Relaxed structures: I41/amd SrCu2O2(100) on Fd-3m Si(110)

2 cells of SrCu2O2(100) on 5 of Si(110), with [010] along [001]; the film is strained by +0.2% and −2.4% in the plane and +1.8% along its normal. The learned potential PET-MAD placed the film on the substrate, for up to three pairs of terminations. DFT then relaxed up to 6 Å on each side of the interface, with the rest of the substrate held and the rest of the film rigid, and the same atoms of each slab alone.

The interface (56 Cu, 10 H, 56 O, 120 Si and 28 Sr atoms), relaxed in r2SCAN+rVV10:
270
Lattice="0 5.431 0 -19.2015 0 0 0 0 56" pbc="T T F"
H -19.193 2.223 7.064
H -15.353 2.223 7.064
H -11.513 2.223 7.064
H -7.673 2.223 7.064
H -3.832 2.223 7.064
H -17.27 4.58 7.064
H -13.43 4.58 7.064
H -9.589 4.58 7.064
H -5.749 4.58 7.064
H -1.909 4.58 7.064
Si -17.274 0.02 8.279
Si -13.434 0.02 8.279
Si -9.593 0.02 8.279
Si -5.753 0.02 8.279
Si -1.913 0.02 8.279
Si -19.193 1.355 8.28
Si -15.353 1.355 8.28
Si -11.513 1.355 8.28
Si -7.672 1.355 8.28
Si -3.832 1.355 8.28
Si -19.196 2.723 10.18
Si -15.355 2.723 10.18
Si -11.515 2.723 10.18
Si -7.675 2.723 10.18
Si -3.834 2.723 10.18
Si -17.275 4.077 10.179
Si -13.434 4.077 10.179
Si -9.594 4.077 10.179
Si -5.754 4.077 10.179
Si -1.913 4.077 10.179
Si -17.279 0.004 12.094
Si -13.439 0.004 12.094
Si -9.598 0.004 12.094
Si -5.758 0.004 12.094
Si -1.918 0.004 12.094
Si -19.198 1.359 12.092
Si -15.357 1.359 12.092
Si -11.517 1.359 12.092
Si -7.677 1.359 12.092
Si -3.836 1.359 12.092
Si -15.361 2.716 14.007
Si -11.521 2.716 14.007
Si -7.681 2.716 14.007
Si -3.84 2.716 14.007
Si 0 2.716 14.007
Si -17.281 4.073 14.007
Si -13.441 4.073 14.007
Si -9.601 4.073 14.007
Si -5.76 4.073 14.007
Si -1.92 4.073 14.007
Si -17.281 0 15.927
Si -13.441 0 15.927
Si -9.601 0 15.927
Si -5.76 0 15.927
Si -1.92 0 15.927
Si -15.361 1.358 15.927
Si -11.521 1.358 15.927
Si -7.681 1.358 15.927
Si -3.84 1.358 15.927
Si 0 1.358 15.927
Si -15.361 2.716 17.847
Si -11.521 2.716 17.847
Si -7.681 2.716 17.847
Si -3.84 2.716 17.847
Si 0 2.716 17.847
Si -17.281 4.073 17.847
Si -13.441 4.073 17.847
Si -9.601 4.073 17.847
Si -5.76 4.073 17.847
Si -1.92 4.073 17.847
Si -17.281 0 19.767
Si -13.441 0 19.767
Si -9.601 0 19.767
Si -5.76 0 19.767
Si -1.92 0 19.767
Si -15.361 1.358 19.767
Si -11.521 1.358 19.767
Si -7.681 1.358 19.767
Si -3.84 1.358 19.767
Si 0 1.358 19.767
Si -15.361 2.716 21.688
Si -11.521 2.716 21.688
Si -7.681 2.716 21.688
Si -3.84 2.716 21.688
Si 0 2.716 21.688
Si -17.281 4.073 21.688
Si -13.441 4.073 21.688
Si -9.601 4.073 21.688
Si -5.76 4.073 21.688
Si -1.92 4.073 21.688
Si -17.281 0 23.608
Si -13.441 0 23.608
Si -9.601 0 23.608
Si -5.76 0 23.608
Si -1.92 0 23.608
Si -15.361 1.358 23.608
Si -11.521 1.358 23.608
Si -7.681 1.358 23.608
Si -3.84 1.358 23.608
Si 0 1.358 23.608
Si 0.002 2.786 25.446
Si -9.599 4.002 25.446
Si -11.578 2.748 25.5
Si -7.624 2.718 25.505
Si -1.977 4.04 25.5
Si -17.224 4.07 25.504
Si -15.333 2.679 25.63
Si -3.875 2.656 25.589
Si -13.476 4.132 25.588
Si -5.732 4.11 25.631
Si -9.634 0.026 27.229
Si -0.032 1.329 27.229
Si -17.294 0.044 27.373
Si -7.694 1.312 27.373
Si -11.521 1.386 27.382
Si -1.92 5.399 27.383
Si -3.816 1.362 27.614
Si -13.417 5.425 27.614
Si -15.364 1.425 27.717
Si -5.763 5.363 27.717
Si -8.013 2.685 29.205
Si -17.613 4.1 29.204
Si -0.084 2.384 29.254
Si -9.686 4.4 29.254
Si -11.203 2.585 29.375
Si -1.602 4.199 29.375
Si -3.645 2.828 29.524
Si -13.245 3.955 29.522
Si -15.467 3.091 29.651
Si -5.866 3.693 29.652
Cu -19.161 0.262 30.494
Cu -9.561 1.091 30.494
O -15.69 2.695 31.288
O -6.089 4.089 31.289
Cu -11.933 2.018 31.578
Cu -2.772 2.022 31.641
Cu -12.371 4.759 31.64
Cu -2.329 4.764 31.578
Sr -15.698 0.262 31.669
Sr -6.097 1.091 31.676
O -3.754 0.507 32.05
O -13.356 0.842 32.046
O -18.055 0.466 32.103
O -8.456 0.883 32.103
Sr -18.294 3.06 32.09
Sr -8.692 3.722 32.089
O -1.486 3.211 32.276
O -11.085 3.568 32.274
Cu -14.514 3.039 32.757
Cu -4.912 3.746 32.756
Cu -0.201 0.497 33.306
Cu -9.804 0.851 33.305
O -13.626 3.346 34.347
O -4.025 3.447 34.35
O -15.845 0.547 34.499
Sr -13.466 0.631 34.531
Sr -3.863 0.713 34.533
O -6.243 0.808 34.488
O -1.469 0.603 34.614
O -11.072 0.736 34.612
Cu -17.026 1.923 34.604
Cu -7.47 2.148 34.569
Cu -17.071 4.639 34.574
Cu -7.423 4.864 34.605
O -18.274 3.266 34.696
Sr -11.149 3.416 34.667
Sr -1.549 3.37 34.668
O -8.672 3.524 34.699
Cu -14.784 3.346 35.777
Cu -5.184 3.409 35.779
Cu -9.857 0.718 35.972
Cu -0.256 0.662 35.973
O -18.222 0.735 37.314
Sr -15.815 0.678 37.313
O -13.429 0.672 37.316
O -8.621 0.735 37.314
Sr -6.215 0.678 37.313
O -3.828 0.672 37.316
Cu -12.219 2.036 37.315
Cu -2.618 2.036 37.315
O -15.81 3.334 37.315
O -6.21 3.334 37.315
Sr -18.213 3.397 37.313
O -11.001 3.393 37.314
Sr -8.613 3.397 37.313
O -1.4 3.393 37.314
Cu -12.209 4.752 37.315
Cu -2.608 4.752 37.315
Cu -9.814 0.68 38.695
Cu -0.213 0.68 38.695
Cu -14.615 3.395 38.693
Cu -5.015 3.395 38.693
O -11.01 0.618 40.074
O -1.409 0.618 40.074
O -15.801 0.678 40.073
Sr -13.413 0.681 40.072
O -6.201 0.678 40.073
Sr -3.812 0.681 40.072
Cu -17.01 2.037 40.073
Cu -7.409 2.037 40.073
O -18.229 3.387 40.075
Sr -11.015 3.394 40.072
O -8.629 3.387 40.075
Sr -1.414 3.394 40.072
O -13.422 3.451 40.073
O -3.821 3.451 40.073
Cu -17.019 4.752 40.074
Cu -7.419 4.752 40.074
Cu -9.815 0.679 41.452
Cu -0.214 0.679 41.452
Cu -14.615 3.395 41.454
Cu -5.014 3.395 41.454
O -18.222 0.735 42.831
Sr -15.815 0.678 42.83
O -13.429 0.672 42.833
O -8.621 0.735 42.831
Sr -6.215 0.678 42.83
O -3.828 0.672 42.833
Cu -12.219 2.036 42.832
Cu -2.618 2.036 42.832
O -15.81 3.334 42.832
O -6.21 3.334 42.832
Sr -18.213 3.397 42.831
O -11.001 3.393 42.831
Sr -8.613 3.397 42.831
O -1.4 3.393 42.831
Cu -12.209 4.752 42.832
Cu -2.608 4.752 42.832
Cu -9.851 0.691 44.169
Cu -0.25 0.691 44.169
Cu -14.661 3.38 44.253
Cu -5.061 3.38 44.253
O -15.837 0.671 45.549
O -6.236 0.671 45.549
Sr -13.438 0.67 45.602
O -10.979 0.665 45.58
Sr -3.837 0.67 45.602
O -1.378 0.665 45.58
Cu -17.056 2.03 45.611
Cu -7.455 2.03 45.611
O -18.283 3.389 45.616
Sr -11.086 3.388 45.574
O -8.682 3.389 45.616
Sr -1.485 3.388 45.574
Cu -17.054 4.744 45.609
Cu -7.454 4.744 45.609
O -13.519 3.399 45.672
O -3.918 3.399 45.672
Cu -19.107 0.673 46.745
Cu -9.506 0.673 46.745
Cu -14.762 3.389 47.04
Cu -5.162 3.389 47.04
O -13.517 0.664 48.14
O -3.916 0.664 48.14
O -11.149 3.38 48.153
O -1.548 3.38 48.153
Cu -12.362 2.045 48.33
Cu -2.762 2.045 48.33
Sr -18.33 3.388 48.32
Sr -8.73 3.388 48.32
Cu -12.361 4.717 48.331
Cu -2.76 4.717 48.331
Sr -15.848 0.678 48.367
Sr -6.247 0.678 48.367
O -15.988 3.371 48.358
O -6.387 3.371 48.358
O -18.291 0.664 48.463
O -8.691 0.664 48.463
Cu -10.508 0.667 48.928
Cu -0.907 0.667 48.928

The strained slab of I41/amd SrCu2O2(100) alone (56 Cu, 56 O and 28 Sr atoms), relaxed in r2SCAN+rVV10:
140
Lattice="0 5.431 0 -19.2015 0 0 0 0 30.72" pbc="T T F"
Cu -10.493 0.673 6.572
Cu -0.892 0.675 6.572
O -18.274 0.673 6.965
O -8.673 0.675 6.965
Sr -15.847 0.675 7.124
Sr -6.246 0.669 7.125
Cu -12.355 2.044 7.096
Cu -2.754 2.046 7.096
Sr -18.327 3.389 7.12
O -15.991 3.39 7.088
Sr -8.726 3.387 7.121
O -6.39 3.399 7.089
Cu -12.355 4.736 7.095
Cu -2.755 4.738 7.096
O -13.508 0.675 7.279
O -3.907 0.676 7.28
O -11.158 3.391 7.252
O -1.558 3.392 7.251
Cu -14.749 3.392 8.395
Cu -5.148 3.392 8.395
Cu -19.066 0.673 8.713
Cu -9.465 0.673 8.713
O -10.971 0.667 9.845
O -1.37 0.667 9.845
Cu -17.045 2.033 9.817
Cu -7.444 2.033 9.818
O -18.27 3.391 9.787
O -13.502 3.398 9.761
O -8.669 3.391 9.787
O -3.901 3.395 9.761
Cu -17.043 4.745 9.819
Cu -7.442 4.745 9.82
O -15.827 0.674 9.887
Sr -13.42 0.673 9.865
O -6.226 0.673 9.887
Sr -3.819 0.673 9.865
Sr -11.077 3.393 9.872
Sr -1.476 3.393 9.871
Cu -14.658 3.38 11.175
Cu -5.058 3.379 11.175
Cu -9.852 0.691 11.272
Cu -0.251 0.691 11.272
O -18.214 0.738 12.602
Sr -15.807 0.68 12.601
O -13.421 0.674 12.604
O -8.614 0.738 12.602
Sr -6.207 0.68 12.601
O -3.82 0.674 12.604
Cu -12.211 2.038 12.603
Cu -2.61 2.038 12.603
O -15.802 3.336 12.603
O -6.202 3.336 12.603
Sr -18.206 3.399 12.602
O -10.993 3.396 12.602
Sr -8.605 3.399 12.602
O -1.392 3.396 12.602
Cu -12.201 4.755 12.603
Cu -2.6 4.755 12.603
Cu -9.806 0.682 13.983
Cu -0.206 0.682 13.983
Cu -14.607 3.397 13.981
Cu -5.007 3.397 13.981
O -11.002 0.621 15.362
O -1.401 0.621 15.362
O -15.794 0.68 15.361
Sr -13.405 0.683 15.36
O -6.193 0.68 15.361
Sr -3.804 0.683 15.36
Cu -17.002 2.039 15.361
Cu -7.401 2.039 15.361
O -18.221 3.389 15.363
Sr -11.007 3.396 15.36
O -8.621 3.389 15.363
Sr -1.406 3.396 15.36
O -13.414 3.453 15.361
O -3.813 3.453 15.361
Cu -17.011 4.754 15.362
Cu -7.411 4.754 15.362
Cu -9.807 0.681 16.74
Cu -0.206 0.681 16.74
Cu -14.607 3.398 16.742
Cu -5.006 3.398 16.742
O -18.214 0.738 18.119
Sr -15.807 0.68 18.119
O -13.421 0.674 18.122
O -8.614 0.738 18.119
Sr -6.207 0.68 18.119
O -3.82 0.674 18.122
Cu -12.211 2.038 18.12
Cu -2.61 2.038 18.12
O -15.802 3.336 18.12
O -6.202 3.336 18.12
Sr -18.206 3.399 18.119
O -10.993 3.396 18.119
Sr -8.605 3.399 18.119
O -1.392 3.396 18.119
Cu -12.201 4.755 18.12
Cu -2.6 4.755 18.12
Cu -9.843 0.693 19.457
Cu -0.242 0.693 19.457
Cu -14.653 3.383 19.541
Cu -5.053 3.383 19.541
O -15.829 0.674 20.837
O -6.228 0.674 20.837
Sr -13.43 0.672 20.89
O -10.971 0.667 20.869
Sr -3.829 0.672 20.89
O -1.37 0.667 20.869
Cu -17.048 2.033 20.899
Cu -7.447 2.033 20.899
O -18.275 3.392 20.904
Sr -11.078 3.39 20.862
O -8.675 3.392 20.904
Sr -1.477 3.39 20.862
Cu -17.047 4.747 20.897
Cu -7.446 4.747 20.897
O -13.511 3.401 20.96
O -3.91 3.401 20.96
Cu -19.099 0.675 22.033
Cu -9.498 0.675 22.033
Cu -14.755 3.391 22.328
Cu -5.154 3.391 22.328
O -13.509 0.667 23.428
O -3.908 0.667 23.428
O -11.141 3.382 23.441
O -1.541 3.382 23.441
Cu -12.354 2.047 23.619
Cu -2.754 2.047 23.619
Sr -18.323 3.39 23.609
O -15.98 3.374 23.646
Sr -8.722 3.39 23.609
O -6.379 3.374 23.646
Cu -12.353 4.719 23.619
Cu -2.752 4.719 23.619
Sr -15.84 0.68 23.656
Sr -6.239 0.68 23.656
O -18.284 0.666 23.751
O -8.683 0.666 23.751
Cu -10.5 0.669 24.216
Cu -0.899 0.669 24.216
